Relaxed structures from a DFT study of gaseous GaMe3(SMe2); name: (dimethyl sulfide)trimethylgallium

They can include metastable forms and fragments. An ion may have rearranged or come apart. Learned potentials proposed many of the starting structures.

The neutral form of GaMe3(SMe2) (5 C, 1 Ga, 15 H and 1 S atoms, singlet), relaxed in ωB97X-D3(BJ):
22
pbc="F F F"
Ga -0.367 -0.398 -0.945
C -2.016 -1.484 -0.729
H -2.559 -1.554 -1.687
H -2.714 -1.04 0.001
H -1.794 -2.514 -0.404
C -0.589 1.574 -1.14
H -1.46 1.965 -0.589
H 0.3 2.151 -0.831
H -0.755 1.808 -2.205
C 1.232 -1.225 -1.793
H 2.115 -0.566 -1.764
H 1.027 -1.441 -2.855
H 1.501 -2.183 -1.318
C -0.626 0.654 2.26
S 0.445 -0.531 1.445
C 1.971 0.405 1.345
H -1.634 0.219 2.272
H -0.648 1.597 1.699
H -0.291 0.826 3.293
H 1.811 1.34 0.792
H 2.357 0.615 2.352
H 2.692 -0.217 0.8

The cation of GaMe3(SMe2) (5 C, 1 Ga, 15 H and 1 S atoms, charge +1, doublet), relaxed in ωB97X-D3(BJ):
22
pbc="F F F"
Ga 0.172 -0.382 -0.793
C -0.376 0.925 -2.126
H -0.3 0.492 -3.135
H 0.291 1.802 -2.084
H -1.409 1.268 -1.971
C 1.561 -1.702 -0.461
H 2.501 -1.194 -0.189
H 1.748 -2.293 -1.37
H 1.293 -2.391 0.353
C -1.695 -1.895 -1.009
H -1.403 -2.297 -1.985
H -2.507 -1.162 -0.976
H -1.51 -2.511 -0.123
C -0.583 2.239 1.12
S -0.526 0.458 1.354
C 0.934 0.255 2.383
H 0.357 2.614 0.694
H -1.416 2.454 0.438
H -0.78 2.713 2.09
H 1.818 0.704 1.911
H 1.09 -0.822 2.522
H 0.742 0.722 3.358

The anion of GaMe3(SMe2) (5 C, 1 Ga, 15 H and 1 S atoms, charge -1, doublet), relaxed in ωB97X-D3(BJ):
22
pbc="F F F"
Ga -0.406 -0.537 -0.634
C -2.289 -1.25 -0.831
H -2.678 -1.084 -1.853
H -2.984 -0.756 -0.128
H -2.325 -2.335 -0.626
C -0.363 1.451 -1.01
H -1.032 2.011 -0.333
H 0.65 1.879 -0.913
H -0.709 1.644 -2.043
C 0.945 -1.581 -1.71
H 1.967 -1.181 -1.581
H 0.707 -1.549 -2.789
H 0.963 -2.643 -1.405
C -0.799 0.412 2.38
S 0.215 -0.872 1.603
C 2.864 1.134 1.033
H -1.854 0.332 2.072
H -0.443 1.421 2.115
H -0.755 0.309 3.477
H 2.8 0.65 0.058
H 2.149 1.925 1.27
H 3.377 0.62 1.848

The neutral form of GaMe2(SMe2) (4 C, 1 Ga, 12 H and 1 S atoms, doublet), relaxed in ωB97X-D3(BJ):
18
pbc="F F F"
Ga -1.066 -0.212 -0.678
C -0.534 0.67 -2.396
H -1.362 0.599 -3.121
H -0.323 1.741 -2.232
H 0.35 0.207 -2.861
C -2.381 0.733 0.5
H -2.12 1.801 0.594
H -2.444 0.299 1.51
H -3.388 0.674 0.053
C 2.214 -0.739 -0.208
S 1.031 0.302 0.648
C 0.725 -0.678 2.119
H 3.143 -0.82 0.374
H 2.428 -0.256 -1.171
H 1.781 -1.733 -0.392
H 1.641 -0.759 2.721
H 0.352 -1.674 1.841
H -0.047 -0.155 2.699

The cation of GaMe2(SMe2) (4 C, 1 Ga, 12 H and 1 S atoms, charge +1, singlet), relaxed in ωB97X-D3(BJ):
18
pbc="F F F"
Ga -0.794 -0.423 -0.875
C -1.179 1.096 -2.004
H -0.257 1.661 -2.213
H -1.612 0.773 -2.962
H -1.89 1.774 -1.506
C -0.732 -2.349 -0.748
H -1.15 -2.816 -1.652
H 0.308 -2.691 -0.63
H -1.306 -2.695 0.126
C 0.769 1.937 0.898
S -0.155 0.439 1.262
C 1.116 -0.688 1.852
H 1.592 1.74 0.198
H 1.157 2.343 1.841
H 0.063 2.656 0.461
H 0.634 -1.659 2.029
H 1.928 -0.795 1.12
H 1.507 -0.302 2.803

The anion of GaMe2(SMe2) (4 C, 1 Ga, 12 H and 1 S atoms, charge -1, singlet), relaxed in ωB97X-D3(BJ):
18
pbc="F F F"
Ga -0.972 -1.487 -0.728
C -1.485 0.465 -1.293
H -0.63 1.169 -1.24
H -1.778 0.403 -2.362
H -2.336 0.901 -0.739
C 0.721 -1.597 -1.955
H 0.34 -1.838 -2.969
H 1.278 -0.642 -2.039
H 1.43 -2.399 -1.677
C -0.769 1.045 2.229
S 0.987 0.968 2.609
C 1.556 0.094 1.144
H -1.167 0.038 2.029
H -0.956 1.677 1.349
H -1.278 1.475 3.105
H 2.646 -0.028 1.229
H 1.089 -0.901 1.077
H 1.325 0.657 0.23
